Relaxed structures from a DFT study of these cases:
- Hf on Ga's site with added H near the interface of amorphous Al2O3 on amorphous InGaZnO4
- Hf on Ga's site near the interface of amorphous Al2O3 on amorphous InGaZnO4

They can include metastable forms and reference structures, such as a clean host or a free molecule. Learned potentials proposed many of the starting structures, and made any amorphous part.

A periodic cell (Al52Ga19HfIn20O158Zn20, charge +1), relaxed in r2SCAN:
270
Lattice="11 0 0 0 11 0 0 0 25.6374" pbc="T T T"
Ga 8.274 3.77 0.29
O 7.595 9.49 0.268
O 0.272 9.915 0.269
Zn 6.938 0.292 0.478
In 2.565 3.932 0.513
Zn 3.597 0.517 0.571
O 5.662 7.256 0.743
Ga 5.683 5.327 1.063
O 8.945 5.346 1.063
In 10.934 6.122 1.131
In 9.422 9.063 1.142
O 5.883 3.258 1.164
In 3.509 7.492 1.184
O 1.355 7.712 1.162
O 3.832 5.381 1.365
O 3.387 9.76 1.465
O 3.113 2.152 1.58
O 9.034 2.641 1.559
Zn 10.94 2.849 1.651
O 0.448 0.945 1.765
Zn 1.518 9.645 1.845
O 5.737 0.346 2.027
O 0.886 4.439 2.18
Ga 5.83 2.09 2.528
O 9.752 7.477 2.589
O 8.934 10.42 2.712
O 6.361 5.6 2.863
Zn 8.457 5.817 2.92
Ga 10.509 0.239 3.172
In 4.607 9.971 3.168
O 4.173 7.839 3.32
Ga 2.901 1.86 3.358
Zn 8.807 2.806 3.465
O 0.582 9.674 3.584
O 7.12 1.938 3.842
O 1.245 6.693 3.8
O 4.61 2.594 3.863
Zn 4.963 4.648 3.92
Ga 1.332 4.813 3.943
Ga 10.896 7.908 4.01
O 3.114 0.162 4.061
O 9.186 4.514 4.198
In 6.091 7.385 4.189
O 1.681 2.804 4.298
O 9.979 1.452 4.411
O 6.228 9.489 4.378
In 7.77 10.96 4.511
O 3.187 5.074 4.557
Zn 2.973 7.062 4.741
O 7.935 6.954 5
Zn 1.915 10.027 5.043
Ga 5.774 2.311 5.477
O 6.094 4.16 5.487
Zn 0.02 2.598 5.639
O 0.683 4.593 5.745
O 10.771 7.946 5.833
In 8.125 4.99 5.877
O 5.085 6.74 5.991
O 2.683 8.509 6.044
O 8.921 10.093 6.007
In 2.743 3.666 6.093
O 6.841 0.997 6.17
O 4.175 2.125 6.546
Zn 0.099 6.154 6.682
In 8.724 8.155 6.703
O 1.073 10.524 6.747
Zn 2.701 0.718 7.128
O 1.478 2.33 7.128
In 4.614 8.377 7.077
O 9.791 2.221 7.22
Zn 5.588 5.257 7.283
O 9.241 6.189 7.343
O 4.41 10.416 7.379
In 10.113 0.056 7.455
Ga 1.158 8.693 7.475
O 7.38 4.299 7.717
O 3.838 4.398 7.783
O 6.822 8.702 7.816
O 1.47 6.874 7.89
In 6.521 10.853 7.869
O 10.313 8.871 8.363
In 8.09 2.497 8.504
Ga 4.362 2.63 8.466
O 8.414 0.244 8.725
O 6.054 1.912 8.686
Zn 2.378 5.407 8.681
In 0.228 2.878 8.752
Zn 8.324 5.54 8.988
O 3.271 1.116 9.074
O 6.055 6.093 9.124
O 2.029 9.539 9.118
O 4.305 8.359 9.225
Ga 3.976 10.308 9.249
O 10.96 0.871 9.467
O 9.485 3.877 9.549
O 1.609 3.993 9.816
In 6.369 8.135 9.911
Ga 10.061 8.07 10.04
O 5.705 10.521 9.974
Zn 1.691 0.277 10.13
O 3.292 6.097 10.236
O 8.426 7.129 10.221
O 4.481 3.448 10.26
Ga 4.97 5.302 10.394
Hf 2.607 7.963 10.456
Zn 6.009 1.54 10.628
O 0.616 7.234 10.6
In 9.301 0.31 10.695
O 7.945 1.92 10.729
Ga 2.791 3.194 11.093
O 9.759 9.418 11.355
O 2.004 1.605 11.502
O 3.098 9.804 11.473
In 9.299 3.242 11.607
In 1.27 5.646 11.932
O 5.717 5.872 11.941
O 5.951 8.63 11.948
Zn 7.645 6.414 12.058
Zn 5.028 10.348 12.128
O 5.103 1.291 12.274
O 0.097 3.86 12.3
O 2.63 7.447 12.426
O 10.094 1.183 12.541
O 2.881 4.38 12.481
O 8.261 4.702 12.532
Ga 0.932 1.356 12.942
Ga 2.189 9.152 13.115
Zn 4.496 5.065 13.245
Ga 9.722 8.996 13.188
O 8.266 7.833 13.325
O 0.431 8.393 13.558
Ga 5.885 2.071 13.699
Ga 6.591 8.545 13.708
O 7.736 2.22 13.801
O 0.426 5.739 13.84
O 1.573 10.828 13.76
O 5.869 3.904 14.028
Al 0.031 4.063 14.15
Al 7.742 4.087 14.091
O 6.244 10.297 14.066
O 0.858 2.488 14.338
O 9.504 10.081 14.662
In 9.265 1.178 14.801
Al 0.567 7.146 14.803
O 3.11 9.156 14.829
O 9.408 3.757 14.889
O 7.487 5.635 15.051
O 4.111 5.819 15.171
O 5.682 7.684 15.219
O 5.3 1.518 15.396
Al 3.711 7.601 15.487
Al 1.992 10.473 15.485
Al 6.18 0.001 15.665
Al 5.822 5.738 15.736
O 2.03 6.868 15.69
O 3.059 3.463 15.773
O 10.193 7.346 15.839
O 0.673 4.301 16.045
Al 2.436 5.107 16.016
Al 1.402 2.547 16.063
Al 8.587 6.601 16.124
O 2.263 1.018 16.231
Al 9.809 9.115 16.207
O 7.806 0.386 16.253
O 8.134 8.375 16.334
O 0.561 9.705 16.274
Al 4.581 2.839 16.387
O 10.521 1.911 16.526
Al 9.768 3.601 16.704
O 5.694 4.21 16.756
O 5.489 9.814 16.771
Al 6.492 8.303 16.911
O 8.912 5.191 17.205
O 8.025 2.879 17.277
O 6.67 6.468 17.323
O 3.95 7.735 17.325
Al 7.236 4.413 17.614
O 2.783 10.215 17.646
Al 7.862 1.216 17.799
O 2.513 5.279 17.797
O 4.288 2.022 17.908
Al 4.231 9.38 17.911
O 1.551 2.624 18.01
Al 1.041 9.662 17.982
Al 2.651 1.105 18.091
Al 2.7 6.925 18.347
O 10.142 9.185 18.362
O 10.329 3.572 18.494
O 1.358 8.032 18.515
O 6.449 0.576 18.65
Al 10.88 1.829 18.59
Al 1.149 4.354 18.603
O 6.677 8.564 18.702
O 0.877 0.243 18.776
O 9.301 0.875 18.758
O 0.121 5.817 18.837
Al 7.179 6.856 19.138
Al 9.45 5.128 19.168
Al 10.69 7.51 19.199
O 7.437 4.847 19.32
O 8.932 6.932 19.267
Al 5.103 1.592 19.457
Al 9.469 10.336 19.595
O 4.534 9.404 19.677
O 3.332 0.948 19.845
Al 6.364 10.033 19.81
O 3.42 6.802 19.949
O 1.857 4.287 20.313
O 0.446 1.948 20.396
O 5.986 2.881 20.421
O 5.926 6.467 20.353
O 7.997 10.183 20.48
Al 0.963 0.232 20.672
Al 6.141 4.697 20.784
Al 4.819 7.821 20.782
O 2.075 9.803 20.833
O 5.559 0.436 20.881
O 9.752 4.803 20.899
O 0.105 7.555 20.936
Al 3.737 10.561 20.924
O 10.45 10.365 21.02
Al 2.913 5.522 21.05
Al 1.264 3.04 21.446
O 6.176 8.852 21.481
O 4.352 4.644 21.625
Al 6.595 1.746 21.8
Al 0.012 5.873 21.77
Al 1.657 8.22 21.764
O 1.77 6.31 22.14
O 3.584 8.235 22.051
Al 7.6 9.661 22.123
O 8.277 2.397 22.218
O 7.196 4.918 22.285
Al 8.893 4.257 22.37
O 0.975 0.514 22.485
O 2.665 2.514 22.488
O 0.357 3.977 22.61
O 3.836 10.971 22.718
Al 10.604 10.27 22.836
Al 4.116 3.44 22.907
O 6.988 0.148 22.981
O 9.057 9.111 22.977
O 5.614 2.519 23.083
O 9.759 6.008 23.06
Al 2.439 0.896 23.277
O 0.759 8.894 23.272
Al 6.584 5.8 23.703
O 5.023 6.463 23.656
Al 4.114 7.915 23.686
Al 5.334 10.831 23.661
Al 8.723 1.769 23.834
Al 9.255 7.509 23.782
O 9.996 0.552 24.165
O 9.306 3.583 24.201
O 7.561 7.207 24.231
Al 0.101 3.918 24.323
O 5.341 9.155 24.266
O 4.042 3.526 24.68
O 2.796 8.015 24.806
O 2.126 0.529 24.928
Al 5.703 2.699 24.974
Al 1.03 8.41 25.021
O 5.175 0.874 25.086
O 7.489 1.989 25.114
O 6.677 4.647 25.085
O 1.002 5.131 25.207
O 10.255 7.681 25.242
Al 6.531 8.257 25.243
O 0.562 2.565 25.358
Al 0.439 0.733 25.509

A periodic cell (Al52Ga19HfIn20O158Zn20, net moment 1 μB), relaxed in r2SCAN:
270
Lattice="11 0 0 0 11 0 0 0 25.6374" pbc="T T T"
Ga 8.268 3.775 0.289
O 7.599 9.498 0.251
O 0.28 9.919 0.255
Zn 6.946 0.3 0.489
In 2.562 3.938 0.512
Zn 3.604 0.522 0.582
O 5.658 7.252 0.715
O 8.941 5.352 1.048
Ga 5.683 5.328 1.061
In 10.933 6.126 1.136
In 9.425 9.069 1.142
O 5.885 3.258 1.151
In 3.509 7.498 1.186
O 1.355 7.714 1.15
O 3.831 5.386 1.348
O 9.03 2.644 1.55
O 3.383 9.762 1.46
O 3.109 2.161 1.576
Zn 10.935 2.852 1.654
O 0.443 0.948 1.758
Zn 1.516 9.641 1.849
O 5.716 0.355 2.011
O 0.891 4.44 2.169
Ga 5.822 2.096 2.524
O 9.752 7.48 2.583
O 8.927 10.436 2.693
O 6.363 5.6 2.849
Zn 8.454 5.826 2.917
Ga 10.506 0.242 3.171
In 4.6 9.976 3.175
O 4.174 7.841 3.308
Ga 2.896 1.871 3.359
Zn 8.802 2.81 3.463
O 0.574 9.675 3.582
O 7.115 1.94 3.832
O 1.241 6.699 3.782
O 4.606 2.604 3.856
Zn 4.967 4.663 3.928
Ga 1.325 4.819 3.939
Ga 10.889 7.907 4.017
O 3.103 0.17 4.055
O 9.2 4.519 4.182
In 6.099 7.392 4.192
O 1.673 2.816 4.295
O 9.978 1.459 4.405
O 6.227 9.498 4.374
O 3.183 5.084 4.549
In 7.773 10.963 4.513
Zn 2.969 7.071 4.73
O 7.95 6.956 4.993
Zn 1.908 10.034 5.045
Ga 5.776 2.319 5.472
O 6.105 4.164 5.478
Zn 0.015 2.61 5.637
O 0.682 4.606 5.744
O 10.78 7.948 5.843
In 8.142 4.99 5.872
O 5.09 6.738 5.987
O 2.68 8.511 6.04
O 8.93 10.095 6.003
In 2.74 3.687 6.096
O 6.845 1.007 6.169
O 4.174 2.138 6.538
Zn 0.105 6.157 6.705
In 8.724 8.158 6.705
O 1.076 10.531 6.757
Zn 2.7 0.735 7.114
O 1.477 2.346 7.128
In 4.611 8.378 7.073
O 9.788 2.231 7.215
Zn 5.597 5.264 7.278
O 9.246 6.194 7.352
O 4.406 10.425 7.373
In 10.111 0.067 7.456
Ga 1.155 8.698 7.475
O 7.376 4.305 7.714
O 3.845 4.406 7.791
O 6.817 8.711 7.818
O 1.478 6.885 7.911
In 6.516 10.86 7.867
O 10.32 8.88 8.371
In 8.086 2.502 8.498
Ga 4.362 2.636 8.46
O 8.408 0.25 8.728
O 6.05 1.913 8.684
In 0.226 2.898 8.749
Zn 2.385 5.409 8.69
Zn 8.317 5.547 8.988
O 3.261 1.133 9.071
O 6.065 6.098 9.133
O 2.035 9.554 9.139
O 4.302 8.363 9.229
Ga 3.964 10.316 9.233
O 10.945 0.894 9.478
O 9.477 3.887 9.548
O 1.609 4.002 9.841
In 6.373 8.145 9.906
Ga 10.069 8.071 10.043
O 5.677 10.538 9.988
Zn 1.675 0.291 10.115
O 8.434 7.13 10.233
O 4.491 3.445 10.268
O 3.297 6.096 10.253
Ga 4.978 5.302 10.396
Hf 2.617 7.967 10.472
Zn 5.996 1.557 10.63
O 0.626 7.241 10.617
In 9.289 0.311 10.701
O 7.934 1.924 10.742
Ga 2.802 3.178 11.095
O 9.769 9.42 11.364
O 2.006 1.593 11.511
O 3.096 9.789 11.51
In 9.293 3.253 11.594
In 1.286 5.629 11.919
O 5.72 5.864 11.951
Zn 7.649 6.413 12.046
O 5.947 8.628 11.951
Zn 5.023 10.35 12.107
O 5.096 1.296 12.286
O 0.086 3.859 12.303
O 2.637 7.43 12.446
O 2.884 4.356 12.493
O 8.262 4.704 12.544
O 10.086 1.181 12.571
Ga 0.93 1.348 12.948
Ga 2.19 9.143 13.124
Zn 4.492 5.063 13.238
Ga 9.723 8.986 13.187
O 8.266 7.824 13.335
O 0.431 8.383 13.569
Ga 5.877 2.077 13.708
Ga 6.589 8.543 13.702
O 7.726 2.223 13.823
O 1.563 10.82 13.774
O 0.477 5.72 13.854
O 5.864 3.911 14.051
Al 0.034 4.054 14.141
Al 7.745 4.082 14.098
O 6.255 10.292 14.075
O 0.872 2.49 14.341
O 9.503 10.068 14.665
In 9.266 1.166 14.788
Al 0.577 7.135 14.806
O 3.107 9.151 14.844
O 9.416 3.759 14.891
O 7.49 5.625 15.064
O 4.102 5.813 15.178
O 5.682 7.672 15.222
O 5.299 1.513 15.407
Al 3.712 7.595 15.492
Al 1.986 10.466 15.489
Al 5.818 5.719 15.726
O 2.029 6.87 15.718
Al 6.186 10.997 15.668
O 3.057 3.457 15.783
O 10.196 7.335 15.836
Al 2.434 5.102 16.02
Al 1.402 2.54 16.068
O 0.671 4.293 16.072
Al 8.591 6.593 16.125
O 2.261 1.01 16.24
Al 9.811 9.105 16.199
O 7.812 0.381 16.255
O 8.138 8.364 16.344
O 0.557 9.699 16.285
Al 4.579 2.832 16.394
O 10.522 1.905 16.528
Al 9.777 3.599 16.702
O 5.689 4.203 16.766
O 5.492 9.808 16.771
Al 6.49 8.29 16.907
O 8.917 5.188 17.21
O 8.026 2.878 17.277
O 6.669 6.457 17.327
O 3.957 7.73 17.33
Al 7.237 4.413 17.612
O 2.783 10.208 17.657
Al 7.864 1.215 17.797
O 2.518 5.272 17.803
O 4.285 2.013 17.914
Al 4.234 9.376 17.911
O 1.551 2.616 18.017
Al 1.04 9.654 17.991
Al 2.648 1.096 18.096
Al 2.702 6.92 18.344
O 10.145 9.177 18.377
O 10.328 3.565 18.497
O 1.359 8.024 18.519
O 6.45 0.571 18.648
Al 10.879 1.824 18.59
Al 1.146 4.35 18.596
O 6.677 8.558 18.699
O 0.875 0.239 18.779
O 9.301 0.872 18.761
O 0.118 5.813 18.834
Al 7.179 6.851 19.136
Al 9.449 5.121 19.17
Al 10.689 7.503 19.203
O 7.439 4.839 19.32
O 8.931 6.925 19.274
Al 5.103 1.583 19.458
Al 9.471 10.334 19.599
O 4.535 9.398 19.677
Al 6.366 10.025 19.808
O 3.329 0.94 19.851
O 3.421 6.799 19.948
O 1.854 4.286 20.308
O 5.924 6.459 20.347
O 0.444 1.946 20.399
O 5.987 2.873 20.417
O 7.997 10.18 20.479
Al 0.964 0.231 20.675
Al 6.14 4.689 20.778
Al 4.821 7.814 20.782
O 2.07 9.797 20.826
O 5.559 0.428 20.877
O 9.755 4.794 20.9
O 0.105 7.546 20.938
Al 3.735 10.549 20.927
Al 2.913 5.518 21.045
O 10.449 10.367 21.025
Al 1.266 3.04 21.444
O 6.183 8.843 21.473
O 4.351 4.634 21.61
Al 6.596 1.738 21.799
Al 0.017 5.863 21.776
Al 1.657 8.218 21.764
O 3.586 8.247 22.044
O 1.777 6.31 22.137
Al 7.6 9.657 22.123
O 8.276 2.393 22.211
O 7.193 4.917 22.277
Al 8.887 4.256 22.369
O 0.983 0.51 22.485
O 2.668 2.511 22.479
O 0.372 3.987 22.61
O 3.837 10.969 22.715
Al 10.605 10.27 22.84
Al 4.116 3.438 22.902
O 6.983 0.144 22.973
O 9.058 9.11 22.973
O 5.614 2.518 23.074
O 9.755 6.008 23.055
Al 2.444 0.899 23.279
O 0.76 8.892 23.266
O 5.019 6.461 23.613
Al 6.58 5.802 23.695
Al 4.116 7.915 23.679
Al 5.333 10.831 23.663
Al 8.728 1.773 23.831
Al 9.255 7.509 23.781
O 9.997 0.553 24.154
O 9.306 3.585 24.186
O 7.557 7.21 24.218
Al 0.1 3.923 24.322
O 5.344 9.152 24.255
O 4.039 3.527 24.67
O 2.797 8.015 24.795
O 2.133 0.542 24.929
Al 5.702 2.701 24.969
Al 1.032 8.41 25.019
O 5.173 0.878 25.078
O 7.49 1.99 25.104
O 6.673 4.646 25.068
O 0.998 5.138 25.2
O 10.256 7.684 25.234
Al 6.536 8.263 25.239
O 0.555 2.567 25.349
Al 0.446 0.736 25.512

A periodic cell (Al52Ga19HfIn20O158Zn20, charge +1), relaxed in HSE06:
270
Lattice="11 0 0 0 11 0 0 0 25.6374" pbc="T T T"
O 0.243 9.892 0.239
Ga 8.273 3.761 0.259
O 7.583 9.465 0.26
Zn 6.901 0.266 0.442
In 2.572 3.937 0.497
Zn 3.572 0.526 0.554
O 5.652 7.254 0.723
Ga 5.67 5.329 1.049
O 8.954 5.335 1.029
In 10.934 6.104 1.096
In 3.508 7.501 1.149
O 1.351 7.692 1.128
In 9.406 9.041 1.127
O 5.857 3.249 1.15
O 3.821 5.396 1.323
O 9.025 2.662 1.549
O 3.377 9.755 1.453
O 3.08 2.159 1.573
Zn 10.942 2.838 1.605
O 0.414 0.921 1.721
Zn 1.503 9.639 1.8
O 5.713 0.351 2.002
O 0.877 4.439 2.173
Ga 5.854 2.082 2.515
O 9.763 7.463 2.563
O 8.943 10.382 2.727
O 6.354 5.611 2.851
Zn 8.459 5.787 2.881
Ga 10.508 0.228 3.148
In 4.603 9.972 3.144
O 4.19 7.848 3.3
Ga 2.931 1.866 3.357
Zn 8.812 2.792 3.461
O 0.594 9.671 3.558
O 7.132 1.905 3.831
O 1.266 6.694 3.798
O 4.641 2.592 3.854
Zn 4.996 4.641 3.943
Ga 1.364 4.814 3.926
O 3.126 0.162 4.05
Ga 10.911 7.902 3.974
O 9.146 4.513 4.194
In 6.097 7.396 4.177
O 1.727 2.825 4.293
O 6.235 9.49 4.327
O 10.021 1.461 4.381
In 7.772 10.935 4.513
O 3.214 5.084 4.56
Zn 2.992 7.077 4.726
O 7.919 6.972 5.017
Zn 1.912 10.02 5.029
Ga 5.792 2.304 5.478
O 6.121 4.151 5.51
Zn 0.047 2.592 5.627
O 0.704 4.602 5.726
O 10.767 7.963 5.793
In 8.133 5.019 5.875
O 5.119 6.771 5.996
O 8.912 10.111 6.043
In 2.763 3.685 6.091
O 2.713 8.519 6.05
O 6.837 0.972 6.154
O 4.197 2.149 6.55
Zn 0.134 6.185 6.646
In 8.745 8.163 6.681
O 1.09 10.526 6.747
Zn 2.716 0.741 7.124
O 1.499 2.337 7.091
In 4.651 8.403 7.069
O 9.825 2.188 7.246
Zn 5.611 5.271 7.296
O 9.273 6.216 7.317
O 4.471 10.437 7.351
In 10.135 0.033 7.49
Ga 1.206 8.712 7.489
O 7.449 4.321 7.73
O 3.851 4.414 7.778
O 6.861 8.732 7.839
O 1.476 6.892 7.899
In 6.584 10.879 7.885
O 10.367 8.89 8.381
In 8.149 2.528 8.543
Ga 4.402 2.651 8.461
O 6.109 1.95 8.681
In 0.277 2.827 8.735
Zn 2.371 5.414 8.709
O 8.457 0.263 8.773
Zn 8.42 5.562 8.978
O 3.297 1.141 9.07
O 6.078 6.114 9.127
O 2.105 9.569 9.099
O 4.355 8.398 9.217
Ga 4.025 10.349 9.19
O 0.029 0.85 9.501
O 9.578 3.879 9.567
O 1.643 3.937 9.77
In 6.407 8.133 9.899
O 5.708 10.582 9.974
Ga 10.117 8.113 10.071
Zn 1.77 0.297 10.212
O 4.513 3.477 10.245
O 3.311 6.142 10.225
O 8.489 7.147 10.227
Ga 4.98 5.332 10.386
Hf 2.657 8.016 10.439
Zn 6.091 1.592 10.636
In 9.368 0.36 10.735
O 0.686 7.324 10.668
O 8.034 1.972 10.755
Ga 2.816 3.236 11.063
O 9.813 9.458 11.412
O 3.043 9.859 11.508
O 2.01 1.677 11.568
In 9.41 3.34 11.631
O 5.711 5.926 11.928
O 5.989 8.672 11.918
Zn 7.657 6.39 12.052
Zn 5.066 10.388 12.086
In 1.417 5.835 12.159
O 5.18 1.323 12.28
O 2.935 4.423 12.427
O 2.733 7.503 12.438
O 10.157 1.358 12.527
O 10.945 4.406 12.488
O 8.129 4.625 12.488
Ga 0.981 1.373 13.026
Ga 2.197 9.162 13.135
Zn 4.531 5.088 13.236
Ga 9.757 8.913 13.218
O 8.259 7.817 13.31
O 0.454 8.201 13.582
Ga 5.892 2.094 13.741
Ga 6.593 8.554 13.693
O 1.48 10.785 13.811
O 7.742 2.236 13.924
O 5.853 3.92 14.066
Al 7.744 4.101 14.113
O 6.245 10.298 14.074
O 0.901 2.612 14.324
Al 0.075 4.178 14.278
O 1.164 5.617 14.342
O 9.521 10.031 14.661
In 9.218 1.113 14.843
O 3.109 9.165 14.828
O 9.422 3.925 14.898
Al 0.685 7.196 15.032
O 7.44 5.643 15.055
O 4.046 5.874 15.155
O 5.674 7.694 15.208
O 5.261 1.522 15.41
Al 1.98 10.433 15.544
Al 3.764 7.656 15.552
Al 6.149 0.003 15.669
Al 5.774 5.715 15.732
O 2.993 3.485 15.78
O 10.152 7.28 15.827
Al 2.367 5.162 15.922
Al 1.357 2.542 16.09
O 2.08 7.072 16.07
O 2.211 1.009 16.222
Al 8.525 6.565 16.165
Al 9.767 9.065 16.233
O 7.778 0.34 16.271
O 0.561 4.234 16.279
O 8.104 8.345 16.347
O 0.543 9.606 16.268
O 10.449 1.879 16.432
Al 4.51 2.847 16.396
Al 9.743 3.586 16.713
O 5.639 4.208 16.765
O 5.468 9.823 16.769
Al 6.446 8.286 16.922
O 8.859 5.157 17.234
O 7.976 2.852 17.259
O 6.657 6.453 17.315
O 4.078 7.744 17.369
Al 7.191 4.383 17.619
O 2.744 10.173 17.582
O 2.507 5.241 17.749
Al 7.835 1.197 17.804
O 4.237 1.999 17.904
Al 4.223 9.401 17.922
O 1.489 2.559 18.023
Al 1.001 9.616 17.991
Al 2.606 1.079 18.09
Al 2.669 6.92 18.216
O 10.104 9.153 18.337
O 10.258 3.512 18.517
Al 1.101 4.345 18.479
O 1.332 8.017 18.57
O 6.419 0.566 18.655
O 9.285 0.844 18.746
Al 10.854 1.809 18.66
O 6.653 8.551 18.707
O 0.85 0.199 18.778
O 0.065 5.787 18.788
Al 7.149 6.837 19.136
Al 9.409 5.094 19.164
Al 10.661 7.465 19.204
O 7.385 4.823 19.321
O 8.898 6.905 19.269
Al 5.067 1.57 19.451
Al 9.445 10.304 19.584
O 4.507 9.411 19.673
O 3.304 0.904 19.826
Al 6.339 10.016 19.82
O 3.397 6.793 19.864
O 1.816 4.268 20.238
O 0.431 1.9 20.422
O 5.941 2.865 20.411
O 5.9 6.454 20.351
O 7.976 10.176 20.473
Al 0.944 0.185 20.682
Al 4.777 7.8 20.731
Al 6.097 4.683 20.775
O 2.057 9.771 20.831
O 5.528 0.428 20.882
O 9.718 4.776 20.894
O 0.058 7.514 20.935
Al 3.712 10.535 20.926
Al 2.881 5.508 20.95
O 10.428 10.322 21.005
Al 1.262 3.046 21.401
O 6.145 8.85 21.451
O 4.306 4.631 21.59
Al 1.63 8.175 21.734
Al 6.56 1.74 21.785
Al 10.995 5.829 21.758
O 3.566 8.2 22.019
O 1.759 6.283 22.076
Al 7.571 9.645 22.111
O 8.239 2.386 22.199
O 7.156 4.902 22.277
Al 8.848 4.245 22.356
O 0.951 0.455 22.489
O 2.641 2.488 22.458
O 0.373 3.981 22.58
O 3.807 10.951 22.709
Al 10.576 10.227 22.823
Al 4.084 3.431 22.881
O 6.968 0.136 22.968
O 9.027 9.086 22.96
O 5.584 2.511 23.068
O 9.742 5.977 23.051
O 0.725 8.843 23.249
Al 2.41 0.878 23.261
Al 5.313 10.822 23.634
Al 6.563 5.788 23.696
O 5.008 6.454 23.663
Al 4.101 7.903 23.654
Al 8.693 1.748 23.806
Al 9.246 7.486 23.762
O 9.959 0.525 24.135
O 9.29 3.562 24.163
O 7.549 7.191 24.209
O 5.334 9.144 24.235
Al 0.088 3.894 24.286
O 4.02 3.512 24.655
O 2.787 8.017 24.78
O 2.102 0.52 24.913
Al 5.683 2.69 24.957
Al 1.014 8.39 24.996
O 5.156 0.861 25.061
O 7.472 1.983 25.096
O 6.668 4.642 25.083
O 0.994 5.085 25.195
O 10.239 7.661 25.225
Al 6.518 8.241 25.214
O 0.519 2.535 25.314
Al 0.407 0.712 25.472
